Relaxed structures: P212121 Ag2SiO3(001) on Fm-3m Li3Sb(100)

2 cells of Ag2SiO3(001) on 3 of Li3Sb(100), with [100] along [011]; the film is strained by +1.4% and −1.1% in the plane and −0.2% along its normal. The learned potential PET-MAD placed the film on the substrate, for up to three pairs of terminations. DFT then relaxed up to 6 Å on each side of the interface, with the rest of the substrate held and the rest of the film rigid, and the same atoms of each slab alone.

The interface (40 Ag, 63 Li, 60 O, 21 Sb and 20 Si atoms), relaxed in r2SCAN+rVV10:
204
Lattice="4.6144 0 0 0 13.8431 0 0 0 61.44" pbc="T T F"
Li 0.005 2.277 6.808
Li 0.005 6.891 6.808
Li 0.005 11.506 6.808
Sb 2.309 2.324 8.189
Sb 2.309 6.938 8.189
Sb 2.309 11.552 8.189
Li 0.004 4.6 8.497
Li 0.004 9.214 8.497
Li 0.004 13.829 8.497
Li 2.311 0.008 9.845
Li 2.311 4.622 9.845
Li 2.311 9.237 9.845
Li 0.002 2.304 9.883
Li 0.002 6.919 9.883
Li 0.002 11.533 9.883
Sb 4.612 0 11.488
Li 2.309 2.307 11.465
Sb 4.612 4.614 11.488
Li 2.309 6.921 11.465
Sb 4.612 9.229 11.488
Li 2.309 11.536 11.465
Li 2.307 0 13.074
Li 0 2.307 13.074
Li 2.307 4.614 13.074
Li 0 6.922 13.074
Li 2.307 9.229 13.074
Li 0 11.536 13.074
Li 0 0 14.705
Sb 2.307 2.307 14.705
Li 0 4.614 14.705
Sb 2.307 6.922 14.705
Li 0 9.229 14.705
Sb 2.307 11.536 14.705
Li 2.307 0 16.336
Li 0 2.307 16.336
Li 2.307 4.614 16.336
Li 0 6.922 16.336
Li 2.307 9.229 16.336
Li 0 11.536 16.336
Sb 0 0 17.968
Li 2.307 2.307 17.968
Sb 0 4.614 17.968
Li 2.307 6.922 17.968
Sb 0 9.229 17.968
Li 2.307 11.536 17.968
Li 2.307 0 19.599
Li 0 2.307 19.599
Li 2.307 4.614 19.599
Li 0 6.922 19.599
Li 2.307 9.229 19.599
Li 0 11.536 19.599
Li 0 0 21.231
Sb 2.307 2.307 21.231
Li 0 4.614 21.231
Sb 2.307 6.922 21.231
Li 0 9.229 21.231
Sb 2.307 11.536 21.231
Li 2.307 0 22.862
Li 0 2.307 22.862
Li 2.307 4.614 22.862
Li 0 6.922 22.862
Li 2.307 9.229 22.862
Li 0 11.536 22.862
Li 2.304 2.305 24.404
Sb 4.595 9.229 24.407
Sb 0.007 0.054 24.5
Sb 4.608 4.545 24.515
Li 2.287 6.893 24.481
Li 2.43 11.648 24.505
Li 2.246 9.332 25.932
Li 4.588 6.837 26.03
Li 0.157 11.622 26.088
Li 2.288 0.107 26.291
Li 2.292 4.498 26.296
Li 4.578 2.259 26.375
Li 4.415 9.195 27.429
Sb 2.266 7.116 27.542
Sb 2.523 11.554 27.612
Sb 2.272 2.159 28.218
Li 4.267 0.138 28.628
Li 4.609 3.837 28.86
Ag 2.256 4.813 28.94
Li 4.606 6.801 29.067
Ag 2.032 9.324 29.061
Li 0.245 11.468 29.162
O 4.539 5.287 30.035
O 0.134 12.982 30.139
Li 1.706 0.211 30.466
Ag 3.684 2.282 30.643
Ag 4.263 9.043 30.639
Si 3.845 5.641 31.449
O 2.848 11.542 31.534
Si 3.962 12.762 31.533
O 2.593 4.568 31.563
O 3.339 7.16 31.59
O 3.146 0.278 31.818
O 0.747 2.72 32.19
O 0.999 9.729 32.217
Si 1.429 4.106 32.632
Si 1.657 11.13 32.617
O 0.511 12.341 32.625
O 0.302 5.32 32.663
Ag 1.811 7.591 33.101
Ag 1.767 0.752 33.346
O 2.157 4.124 34.091
O 2.307 11.096 34.111
Ag 3.761 2.577 34.172
Ag 3.786 9.412 34.194
Ag 3.467 5.953 34.798
O 0.329 0.785 34.924
O 0.417 7.682 34.869
Ag 3.503 12.875 34.855
Ag 0.86 4.09 35.828
Ag 0.86 11.011 35.828
Si 1.065 0.686 36.364
Si 1.065 7.607 36.364
O 2.198 1.884 36.494
O 2.198 8.805 36.494
O 1.75 6.193 36.635
O 1.75 13.115 36.635
O 4.054 3.604 37.348
O 4.054 10.525 37.348
O 4.506 0.991 37.487
O 4.506 7.913 37.487
Si 3.371 2.188 37.617
Si 3.371 9.11 37.617
Ag 3.163 5.701 38.162
Ag 3.163 12.623 38.162
O 2.68 2.09 39.09
O 2.68 9.012 39.09
Ag 1.218 3.809 39.198
Ag 1.218 10.731 39.198
Ag 1.403 0.35 39.756
Ag 1.403 7.272 39.756
O 4.554 5.548 39.859
O 4.554 12.47 39.859
Ag 4.068 2.24 40.791
Ag 4.068 9.161 40.791
Si 3.865 5.646 41.332
Si 3.865 12.567 41.332
O 2.731 4.448 41.466
O 2.731 11.369 41.466
O 3.179 0.138 41.598
O 3.179 7.06 41.598
O 0.871 2.73 42.316
O 0.871 9.652 42.316
O 0.424 5.345 42.456
O 0.424 12.266 42.456
Si 1.555 4.145 42.587
Si 1.555 11.067 42.587
Ag 1.763 0.629 43.124
Ag 1.763 7.551 43.124
O 2.245 4.241 44.059
O 2.245 11.162 44.059
Ag 3.714 2.52 44.153
Ag 3.714 9.442 44.153
Ag 3.519 5.984 44.73
Ag 3.519 12.905 44.73
O 0.375 0.781 44.823
O 0.375 7.702 44.823
Ag 0.86 4.09 45.759
Ag 0.86 11.011 45.759
Si 1.065 0.686 46.295
Si 1.065 7.607 46.295
O 2.198 1.884 46.425
O 2.198 8.805 46.425
O 1.75 6.193 46.566
O 1.75 13.115 46.566
O 4.054 3.604 47.279
O 4.054 10.525 47.279
O 4.506 0.991 47.418
O 4.506 7.913 47.418
Si 3.371 2.188 47.548
Si 3.371 9.11 47.548
Ag 3.163 5.701 48.093
Ag 3.163 12.623 48.093
O 2.675 2.107 49.011
O 2.675 9.028 49.011
Ag 1.272 3.798 49.228
Ag 1.272 10.719 49.228
Ag 1.293 0.295 49.594
Ag 1.293 7.216 49.594
O 4.463 5.357 49.841
O 4.463 12.279 49.841
Ag 4.034 2.374 50.795
Ag 4.034 9.295 50.795
O 3.132 0.175 51.286
Si 3.832 5.67 51.318
O 3.132 7.096 51.286
Si 3.832 12.592 51.318
O 2.739 4.511 51.75
O 2.739 11.433 51.75
Ag 1.722 1.345 52.25
Ag 1.722 8.267 52.25
O 0.447 5.671 52.406
O 0.447 12.593 52.406
O 0.612 3.064 52.566
O 0.612 9.985 52.566
Si 1.466 4.426 52.81
Si 1.466 11.347 52.81
O 1.865 4.575 54.357
O 1.865 11.496 54.357
Ag 4.029 4.406 54.647
Ag 4.029 11.327 54.647

The strained slab of P212121 Ag2SiO3(001) alone (40 Ag, 60 O and 20 Si atoms), relaxed in r2SCAN+rVV10:
120
Lattice="4.6144 0 0 0 13.8431 0 0 0 38.4" pbc="T T F"
Ag 1.848 10.261 6.693
O 4.434 11.191 6.943
O 0.018 6.093 6.955
Ag 1.767 7.292 7.243
Ag 4.109 9.067 7.87
O 3.279 13.573 7.964
Si 3.932 12.127 8.189
Si 4.039 5.827 8.411
Ag 4.317 1.445 8.511
O 2.88 4.669 8.52
O 2.755 11.116 8.774
O 3.389 7.266 8.919
O 1.141 2.756 9.229
O 0.481 12.272 9.372
O 0.558 5.377 9.537
Si 1.721 4.203 9.584
O 0.791 9.663 9.757
Si 1.52 11.08 9.843
Ag 1.98 0.613 9.954
Ag 1.803 7.595 10.347
O 2.33 4.192 11.113
Ag 3.768 2.49 11.299
O 2.217 11.412 11.268
Ag 3.679 9.513 11.366
Ag 3.57 5.934 11.82
Ag 3.605 13.013 11.77
O 0.467 0.786 11.924
O 0.366 7.673 11.99
Ag 0.893 4.103 12.896
Ag 0.893 11.024 12.896
Si 1.098 0.699 13.433
Si 1.098 7.62 13.433
O 2.231 1.897 13.563
O 2.231 8.818 13.563
O 1.783 6.206 13.704
O 1.783 13.128 13.704
O 4.087 3.617 14.417
O 4.087 10.538 14.417
O 4.539 1.004 14.555
O 4.539 7.926 14.555
Si 3.404 2.201 14.686
Si 3.404 9.123 14.686
Ag 3.196 5.714 15.23
Ag 3.196 12.636 15.23
O 2.713 2.103 16.158
O 2.713 9.025 16.158
Ag 1.251 3.822 16.266
Ag 1.251 10.744 16.266
Ag 1.435 0.363 16.825
Ag 1.435 7.285 16.825
O 4.587 5.561 16.928
O 4.587 12.483 16.928
Ag 4.101 2.252 17.86
Ag 4.101 9.174 17.86
Si 3.897 5.659 18.4
Si 3.897 12.58 18.4
O 2.764 4.461 18.534
O 2.764 11.382 18.534
O 3.212 0.151 18.667
O 3.212 7.073 18.667
O 0.904 2.743 19.384
O 0.904 9.665 19.384
O 0.457 5.357 19.524
O 0.457 12.279 19.524
Si 1.588 4.158 19.655
Si 1.588 11.08 19.655
Ag 1.796 0.642 20.193
Ag 1.796 7.564 20.193
O 2.277 4.254 21.128
O 2.277 11.175 21.128
Ag 3.747 2.533 21.221
Ag 3.747 9.455 21.221
Ag 3.552 5.997 21.799
Ag 3.552 12.918 21.799
O 0.408 0.794 21.892
O 0.408 7.715 21.892
Ag 0.893 4.103 22.827
Ag 0.893 11.024 22.827
Si 1.098 0.699 23.364
Si 1.098 7.62 23.364
O 2.231 1.897 23.494
O 2.231 8.818 23.494
O 1.783 6.206 23.635
O 1.783 13.128 23.635
O 4.087 3.617 24.348
O 4.087 10.538 24.348
O 4.539 1.004 24.486
O 4.539 7.926 24.486
Si 3.404 2.201 24.617
Si 3.404 9.123 24.617
Ag 3.196 5.714 25.161
Ag 3.196 12.636 25.161
O 2.708 2.12 26.079
O 2.708 9.041 26.079
Ag 1.305 3.811 26.297
Ag 1.305 10.732 26.297
Ag 1.326 0.308 26.662
Ag 1.326 7.229 26.662
O 4.495 5.37 26.909
O 4.495 12.292 26.909
Ag 4.067 2.387 27.863
Ag 4.067 9.308 27.863
O 3.165 0.188 28.355
Si 3.865 5.683 28.386
O 3.165 7.11 28.355
Si 3.865 12.605 28.386
O 2.771 4.524 28.819
O 2.771 11.446 28.819
Ag 1.755 1.358 29.319
Ag 1.755 8.28 29.319
O 0.479 5.684 29.474
O 0.479 12.606 29.474
O 0.645 3.077 29.634
O 0.645 9.998 29.634
Si 1.499 4.439 29.878
Si 1.499 11.36 29.878
O 1.898 4.588 31.425
O 1.898 11.509 31.425
Ag 4.062 4.419 31.715
Ag 4.062 11.34 31.715
